Relaxed structures from a DFT study of Au on Si's site at the 90° Shockley partial in Si (Fd-3m)

They can include metastable forms and reference structures, such as a clean host or a free molecule. Learned potentials proposed many of the starting structures, and made any amorphous part.

The defect in the dipole's cell (AuSi575, net moment 1 μB), relaxed in r2SCAN:
576
Lattice="18.8602 -18.9094 0.0129 21.0645 18.9094 -0.0214 0 0 15.3992" pbc="T T T"
Si 19.64 -16.15 0.022
Si 21.828 -15.35 0.021
Si 15.069 -12.998 0.016
Si 21.736 -12.993 0.013
Si 17.29 -12.203 0.018
Si 23.92 -12.166 0.01
Si 10.549 -9.871 0.018
Si 17.26 -9.837 0.012
Si 23.892 -9.826 0.005
Si 19.486 -9.052 0.01
Si 19.517 -6.691 0.009
Si 28.32 -5.957 0.008
Si 8.258 -5.886 0.011
Si 15.068 -5.896 0.004
Si 21.746 -5.902 0.004
Si 28.344 -3.618 -0.001
Si 34.772 -3.593 0.006
Si 15.167 -3.529 0.002
Si 21.853 -3.542 0.004
Si 3.677 -2.759 0.022
Si 17.441 -2.754 0.002
Si 17.743 -0.404 0.011
Si 36.675 -0.41 -0.004
Si 1.084 0.397 0.037
Si 20.263 2.749 0.004
Si 34.006 2.71 0.022
Si 7.341 2.791 0.001
Si 13.745 2.897 0.014
Si 29.354 3.39 0.047
Si 22.515 3.541 0.005
Si 36.22 3.547 0.005
Si 15.954 3.611 0.004
Si 29.373 5.801 0.025
Si 16.014 5.947 0.007
Si 22.619 5.9 0.003
Si 31.612 6.635 0.004
Si 18.225 6.716 0.002
Si 24.865 6.672 0.007
Si 24.893 9.04 0.004
Si 18.244 9.063 0.005
Si 13.841 9.842 0.021
Si 27.129 9.822 0.015
Si 20.453 9.852 -0.001
Si 20.417 12.208 -0.001
Si 27.102 12.199 0.002
Si 16 12.974 0
Si 22.627 12.995 -0.002
Si 22.532 15.353 -0.002
Si 18.084 16.141 0.001
Si 30.503 -2.81 0.073
Si 3.349 -0.399 0.085
Si 7.631 0.428 0.072
Si 13.811 12.181 0.05
Si 13.35 0.615 0.261
Au 31.165 -0.494 0.595
Si 11.136 0.618 1.253
Si 11.718 -3.425 1.805
Si 33.319 -0.513 1.845
Si 10.58 2.869 1.758
Si 16.322 -16.14 1.946
Si 18.524 -15.343 1.947
Si 18.423 -12.986 1.94
Si 25.025 -12.958 1.921
Si 13.903 -12.251 1.942
Si 20.63 -12.197 1.936
Si 13.894 -9.86 1.931
Si 20.596 -9.841 1.932
Si 27.186 -9.814 1.902
Si 16.133 -9.06 1.939
Si 29.404 -9.084 1.922
Si 9.431 -9.046 1.943
Si 22.804 -9.043 1.931
Si 29.396 -6.761 1.925
Si 16.166 -6.684 1.94
Si 22.831 -6.693 1.928
Si 9.434 -6.64 1.93
Si 18.413 -5.905 1.935
Si 25.047 -5.914 1.92
Si 11.685 -5.825 1.869
Si 25.137 -3.563 1.921
Si 18.517 -3.541 1.936
Si 20.769 -2.75 1.925
Si 27.358 -2.811 1.948
Si 14.056 -2.7 1.906
Si 27.736 -0.474 1.879
Si 21.057 -0.4 1.909
Si 23.335 0.384 1.856
Si 37.706 0.409 1.923
Si 23.628 2.735 1.916
Si 4.077 2.761 1.935
Si 16.968 2.759 1.933
Si 32.755 3.394 1.946
Si 19.194 3.549 1.93
Si 25.925 3.478 1.913
Si 6.228 3.609 1.905
Si 12.713 3.733 1.918
Si 32.728 5.805 1.93
Si 19.296 5.905 1.927
Si 25.993 5.857 1.92
Si 12.734 6.041 1.927
Si 14.947 6.748 1.93
Si 21.522 6.698 1.926
Si 8.343 6.771 1.859
Si 28.269 9.019 1.936
Si 14.948 9.078 1.939
Si 21.554 9.058 1.926
Si 23.78 9.844 1.925
Si 17.147 9.859 1.927
Si 17.107 12.204 1.927
Si 23.753 12.209 1.925
Si 19.302 12.994 1.924
Si 25.977 13.006 1.927
Si 19.202 15.344 1.92
Si 21.39 16.145 1.919
Si 21.079 18.504 1.929
Si 31.572 -5.943 1.991
Si 31.514 -3.588 2.037
Si 4.832 -3.537 1.95
Si 33.707 -2.823 1.954
Si 7.055 -2.707 1.957
Si 14.53 -0.371 2.006
Si 4.48 0.414 2.004
Si 16.748 0.404 1.956
Si 30.438 2.601 2.027
Si 28.256 6.615 1.955
Si 6.793 -0.34 2.107
Si 29.941 0.273 2.491
Si 11.235 -0.341 3.461
Si 9.47 3.685 3.693
Si 26.088 -9.069 3.836
Si 12.775 -9.031 3.848
Si 26.09 -6.742 3.846
Si 12.79 -6.631 3.825
Si 21.847 -3.548 3.846
Si 24.075 -2.762 3.841
Si 10.658 -2.648 3.752
Si 24.331 -0.411 3.805
Si 36.613 -0.406 3.821
Si 26.571 0.346 3.752
Si 34.332 0.38 3.77
Si 13.686 2.785 3.824
Si 22.526 3.538 3.839
Si 36.227 3.548 3.848
Si 22.629 5.903 3.844
Si 9.451 6.01 3.761
Si 18.206 6.694 3.849
Si 24.878 6.678 3.84
Si 11.643 6.778 3.847
Si 18.233 9.045 3.847
Si 24.91 9.055 3.844
Si 20.409 12.197 3.848
Si 27.145 12.248 3.846
Si 22.617 12.985 3.847
Si 22.515 15.342 3.843
Si 18.097 16.149 3.843
Si 19.648 -16.145 3.872
Si 21.834 -15.342 3.871
Si 15.074 -12.999 3.864
Si 21.734 -12.992 3.862
Si 17.295 -12.206 3.864
Si 23.926 -12.194 3.856
Si 10.546 -9.872 3.866
Si 23.889 -9.851 3.853
Si 17.265 -9.843 3.859
Si 19.489 -9.057 3.857
Si 19.52 -6.697 3.854
Si 28.306 -6.04 3.853
Si 15.052 -5.869 3.862
Si 21.744 -5.904 3.851
Si 8.321 -5.806 3.864
Si 28.322 -3.734 3.866
Si 34.796 -3.596 3.879
Si 15.126 -3.491 3.867
Si 8.309 -3.39 3.854
Si 3.652 -2.767 3.866
Si 17.419 -2.74 3.862
Si 3.334 -0.406 3.872
Si 17.724 -0.391 3.916
Si 1.101 0.405 3.852
Si 13.432 0.427 3.898
Si 19.997 0.398 3.863
Si 20.274 2.75 3.85
Si 27 2.681 3.871
Si 34.007 2.732 3.856
Si 7.297 2.893 3.856
Si 15.902 3.559 3.853
Si 29.365 5.803 3.907
Si 15.991 5.912 3.853
Si 31.611 6.633 3.86
Si 11.636 9.098 3.852
Si 13.846 9.843 3.862
Si 20.443 9.841 3.85
Si 27.15 9.854 3.852
Si 13.824 12.174 3.882
Si 16.01 12.971 3.86
Si 30.448 -2.852 4.026
Si 29.337 3.39 3.969
Si 7.706 0.603 4.123
Si 29.891 -0.627 4.671
Si 9.909 0.608 5.123
Si 27.664 -0.622 5.563
Si 10.447 2.853 5.626
Si 11.708 -3.434 5.738
Si 23.314 0.401 5.749
Si 37.726 0.403 5.738
Si 8.357 6.748 5.711
Si 16.309 -16.15 5.798
Si 18.515 -15.353 5.799
Si 18.416 -12.995 5.793
Si 25.023 -12.945 5.794
Si 13.943 -12.202 5.788
Si 20.624 -12.207 5.789
Si 20.586 -9.851 5.785
Si 13.915 -9.827 5.773
Si 27.193 -9.829 5.756
Si 22.793 -9.061 5.777
Si 29.399 -9.065 5.79
Si 9.428 -9.049 5.791
Si 16.15 -9.045 5.782
Si 16.179 -6.678 5.777
Si 22.811 -6.716 5.778
Si 29.397 -6.743 5.798
Si 9.431 -6.647 5.786
Si 31.6 -5.996 5.833
Si 18.423 -5.903 5.778
Si 25.021 -5.948 5.772
Si 11.679 -5.832 5.763
Si 4.816 -3.554 5.781
Si 25.076 -3.614 5.775
Si 18.53 -3.544 5.774
Si 27.283 -2.906 5.77
Si 33.705 -2.789 5.795
Si 7.026 -2.71 5.771
Si 14.016 -2.693 5.815
Si 20.78 -2.749 5.772
Si 21.071 -0.4 5.776
Si 33.439 -0.426 5.755
Si 4.32 0.407 5.823
Si 16.59 0.411 5.84
Si 4.081 2.772 5.784
Si 16.955 2.754 5.78
Si 23.603 2.75 5.773
Si 19.19 3.542 5.772
Si 25.879 3.518 5.771
Si 32.864 3.519 5.804
Si 6.237 3.629 5.8
Si 12.66 3.587 5.751
Si 12.703 5.932 5.757
Si 19.294 5.902 5.773
Si 25.974 5.886 5.774
Si 32.786 5.889 5.784
Si 14.913 6.707 5.775
Si 21.523 6.688 5.77
Si 28.231 6.653 5.801
Si 14.931 9.05 5.784
Si 21.553 9.049 5.771
Si 28.258 9.042 5.782
Si 17.141 9.824 5.773
Si 23.78 9.831 5.77
Si 17.114 12.165 5.77
Si 23.748 12.197 5.768
Si 19.302 12.989 5.772
Si 25.97 12.991 5.769
Si 19.209 15.345 5.768
Si 21.4 16.145 5.77
Si 21.121 18.511 5.761
Si 31.579 -3.674 5.883
Si 6.529 -0.375 5.882
Si 14.267 -0.332 5.943
Si 30.643 2.68 5.896
Si 31.267 0.385 6.226
Si 9.814 -0.373 7.309
Si 26.73 0.336 7.543
Si 10.406 -2.681 7.596
Si 24.425 -0.409 7.636
Si 34.525 0.37 7.646
Si 9.465 3.675 7.586
Si 9.442 5.997 7.638
Si 19.648 -16.149 7.724
Si 21.834 -15.347 7.721
Si 15.073 -12.994 7.719
Si 21.74 -12.99 7.714
Si 17.294 -12.2 7.719
Si 23.924 -12.162 7.711
Si 10.547 -9.863 7.719
Si 17.261 -9.835 7.713
Si 23.898 -9.82 7.705
Si 12.783 -9.051 7.699
Si 19.486 -9.051 7.71
Si 26.105 -9.039 7.681
Si 12.812 -6.665 7.675
Si 19.515 -6.691 7.708
Si 26.124 -6.7 7.695
Si 8.257 -5.885 7.71
Si 15.068 -5.894 7.704
Si 21.741 -5.902 7.704
Si 28.337 -5.934 7.716
Si 28.382 -3.59 7.724
Si 34.81 -3.632 7.691
Si 8.182 -3.511 7.699
Si 15.166 -3.527 7.701
Si 21.843 -3.543 7.704
Si 3.678 -2.76 7.722
Si 17.44 -2.753 7.7
Si 24.075 -2.754 7.695
Si 17.743 -0.403 7.706
Si 36.735 -0.41 7.683
Si 1.101 0.399 7.742
Si 19.983 0.4 7.685
Si 27.018 2.693 7.665
Si 34.021 2.707 7.728
Si 7.341 2.789 7.701
Si 20.26 2.751 7.701
Si 13.746 2.897 7.713
Si 29.329 3.435 7.742
Si 22.511 3.542 7.699
Si 15.954 3.612 7.702
Si 36.23 3.551 7.713
Si 29.36 5.83 7.719
Si 16.014 5.949 7.702
Si 22.617 5.902 7.7
Si 31.607 6.646 7.705
Si 11.646 6.739 7.678
Si 18.226 6.714 7.7
Si 24.863 6.674 7.702
Si 24.891 9.042 7.701
Si 11.643 9.061 7.685
Si 18.245 9.061 7.702
Si 13.848 9.825 7.716
Si 20.454 9.849 7.697
Si 27.127 9.824 7.71
Si 13.827 12.156 7.744
Si 20.419 12.204 7.697
Si 27.101 12.201 7.7
Si 16.02 12.943 7.69
Si 22.629 12.992 7.696
Si 22.533 15.351 7.696
Si 18.106 16.135 7.695
Si 30.597 -2.85 7.84
Si 3.36 -0.399 7.786
Si 7.629 0.426 7.773
Si 13.352 0.615 7.96
Si 31.156 -0.615 8.377
Si 11.138 0.616 8.953
Si 33.347 -0.609 9.402
Si 11.719 -3.423 9.505
Si 10.581 2.868 9.457
Si 16.33 -16.146 9.648
Si 18.529 -15.344 9.648
Si 18.424 -12.988 9.64
Si 25.024 -12.962 9.621
Si 13.896 -12.255 9.641
Si 20.631 -12.198 9.637
Si 13.891 -9.863 9.631
Si 20.595 -9.842 9.631
Si 27.184 -9.823 9.602
Si 16.13 -9.062 9.639
Si 29.402 -9.1 9.62
Si 9.429 -9.041 9.645
Si 22.803 -9.043 9.631
Si 29.397 -6.782 9.624
Si 16.163 -6.685 9.639
Si 22.828 -6.693 9.627
Si 9.433 -6.637 9.631
Si 18.409 -5.906 9.634
Si 25.043 -5.912 9.618
Si 11.685 -5.823 9.569
Si 25.129 -3.561 9.618
Si 18.511 -3.542 9.636
Si 33.749 -2.902 9.635
Si 20.76 -2.75 9.625
Si 27.344 -2.79 9.643
Si 14.057 -2.698 9.606
Si 21.038 -0.398 9.611
Si 27.583 -0.432 9.562
Si 23.304 0.392 9.563
Si 37.729 0.405 9.625
Si 23.616 2.741 9.615
Si 4.077 2.759 9.636
Si 16.968 2.762 9.633
Si 32.732 3.382 9.638
Si 19.196 3.55 9.631
Si 25.909 3.491 9.613
Si 6.228 3.606 9.605
Si 12.714 3.731 9.618
Si 32.72 5.798 9.625
Si 19.296 5.906 9.628
Si 25.986 5.867 9.62
Si 12.736 6.038 9.627
Si 14.95 6.743 9.631
Si 21.523 6.697 9.627
Si 8.341 6.765 9.559
Si 28.264 9.029 9.636
Si 14.952 9.07 9.64
Si 21.553 9.057 9.627
Si 23.78 9.842 9.626
Si 17.152 9.85 9.628
Si 17.115 12.192 9.629
Si 23.752 12.208 9.626
Si 19.308 12.988 9.624
Si 25.977 13.003 9.628
Si 19.209 15.338 9.621
Si 21.396 16.141 9.62
Si 21.094 18.502 9.632
Si 31.591 -6.022 9.705
Si 4.83 -3.538 9.652
Si 7.054 -2.708 9.658
Si 14.534 -0.37 9.707
Si 4.48 0.412 9.71
Si 16.753 0.406 9.657
Si 30.377 2.648 9.723
Si 28.247 6.631 9.656
Si 31.576 -3.702 9.759
Si 6.793 -0.341 9.81
Si 29.773 0.345 9.961
Si 11.236 -0.341 11.161
Si 34.288 0.338 11.395
Si 9.47 3.682 11.393
Si 26.084 -9.075 11.533
Si 12.774 -9.032 11.548
Si 26.084 -6.748 11.541
Si 12.79 -6.632 11.524
Si 28.297 -6.049 11.541
Si 21.739 -5.905 11.55
Si 28.318 -3.744 11.544
Si 21.839 -3.55 11.544
Si 24.063 -2.759 11.536
Si 10.658 -2.648 11.453
Si 24.291 -0.405 11.517
Si 36.586 -0.416 11.49
Si 26.509 0.366 11.469
Si 33.991 2.699 11.534
Si 13.687 2.786 11.525
Si 22.527 3.539 11.546
Si 36.212 3.532 11.539
Si 22.629 5.903 11.548
Si 9.451 6.007 11.461
Si 24.878 6.678 11.547
Si 11.643 6.772 11.547
Si 24.909 9.055 11.548
Si 27.145 12.247 11.549
Si 22.616 12.984 11.55
Si 22.513 15.341 11.548
Si 18.103 16.145 11.544
Si 19.647 -16.148 11.574
Si 21.833 -15.345 11.572
Si 15.065 -13.012 11.56
Si 21.733 -12.994 11.562
Si 17.288 -12.214 11.562
Si 23.924 -12.197 11.555
Si 10.546 -9.874 11.564
Si 23.886 -9.855 11.552
Si 17.26 -9.849 11.558
Si 19.485 -9.061 11.556
Si 19.516 -6.701 11.553
Si 15.052 -5.869 11.563
Si 8.32 -5.806 11.565
Si 34.811 -3.613 11.588
Si 15.126 -3.491 11.568
Si 8.309 -3.39 11.555
Si 3.651 -2.769 11.569
Si 17.419 -2.74 11.564
Si 3.33 -0.408 11.579
Si 17.726 -0.39 11.621
Si 1.095 0.401 11.563
Si 13.434 0.428 11.599
Si 20 0.398 11.575
Si 26.983 2.695 11.57
Si 20.274 2.75 11.554
Si 7.297 2.891 11.556
Si 15.903 3.559 11.555
Si 29.352 5.821 11.609
Si 15.992 5.912 11.557
Si 31.605 6.63 11.558
Si 18.207 6.695 11.553
Si 18.232 9.047 11.554
Si 11.637 9.091 11.552
Si 13.853 9.82 11.573
Si 20.443 9.84 11.553
Si 27.15 9.853 11.557
Si 13.836 12.143 11.601
Si 20.408 12.196 11.553
Si 16.016 12.957 11.563
Si 30.454 -2.888 11.673
Si 29.315 3.426 11.668
Si 7.707 0.601 11.825
Si 29.887 -0.637 12.115
Si 9.91 0.608 12.824
Si 27.709 -0.623 13.198
Si 10.448 2.853 13.327
Si 11.708 -3.434 13.438
Si 27.278 -2.901 13.441
Si 33.416 -0.43 13.409
Si 37.672 0.392 13.435
Si 8.356 6.747 13.41
Si 16.298 -16.155 13.492
Si 18.506 -15.358 13.495
Si 18.411 -12.999 13.491
Si 25.023 -12.946 13.493
Si 13.934 -12.214 13.484
Si 20.62 -12.21 13.488
Si 20.583 -9.854 13.484
Si 13.911 -9.836 13.47
Si 27.191 -9.83 13.454
Si 9.429 -9.052 13.491
Si 16.146 -9.05 13.481
Si 22.791 -9.063 13.476
Si 29.397 -9.067 13.485
Si 16.178 -6.682 13.476
Si 22.809 -6.717 13.475
Si 29.39 -6.745 13.488
Si 9.432 -6.649 13.486
Si 31.59 -5.991 13.529
Si 18.422 -5.905 13.478
Si 25.018 -5.947 13.465
Si 11.679 -5.833 13.463
Si 4.816 -3.554 13.483
Si 25.074 -3.611 13.462
Si 18.531 -3.545 13.476
Si 20.781 -2.75 13.476
Si 33.683 -2.789 13.48
Si 7.025 -2.71 13.472
Si 14.016 -2.694 13.516
Si 21.077 -0.401 13.492
Si 4.32 0.407 13.526
Si 16.59 0.41 13.544
Si 23.324 0.398 13.479
Si 23.608 2.748 13.481
Si 4.08 2.771 13.484
Si 16.956 2.753 13.482
Si 19.191 3.542 13.475
Si 25.885 3.515 13.485
Si 32.846 3.486 13.488
Si 6.237 3.628 13.499
Si 12.66 3.587 13.452
Si 12.703 5.933 13.46
Si 19.295 5.902 13.476
Si 25.977 5.883 13.482
Si 32.777 5.865 13.477
Si 28.235 6.65 13.514
Si 14.914 6.704 13.482
Si 21.523 6.689 13.473
Si 14.932 9.045 13.498
Si 21.553 9.049 13.475
Si 28.259 9.039 13.49
Si 17.138 9.83 13.481
Si 23.78 9.831 13.474
Si 17.107 12.175 13.485
Si 23.748 12.197 13.471
Si 19.297 12.992 13.476
Si 25.97 12.99 13.472
Si 19.203 15.349 13.477
Si 21.394 16.146 13.475
Si 21.086 18.508 13.463
Si 31.547 -3.664 13.57
Si 6.528 -0.375 13.584
Si 14.267 -0.332 13.645
Si 30.619 2.646 13.562
Si 31.218 0.324 13.704
Si 9.815 -0.373 15.009
Si 26.84 0.307 15.247
Si 10.406 -2.682 15.296
Si 24.492 -0.417 15.343
Si 9.466 3.677 15.285
Si 9.442 6.001 15.338
Si 12.784 -9.054 15.398
Si 26.098 -9.048 15.379
Si 12.812 -6.668 15.374
Si 26.11 -6.712 15.39
Si 8.183 -3.512 15.399
Si 24.09 -2.755 15.393
Si 19.984 0.399 15.392
Si 34.434 0.365 15.369
Si 27.042 2.672 15.37
Si 11.645 6.746 15.379
Si 11.64 9.069 15.386
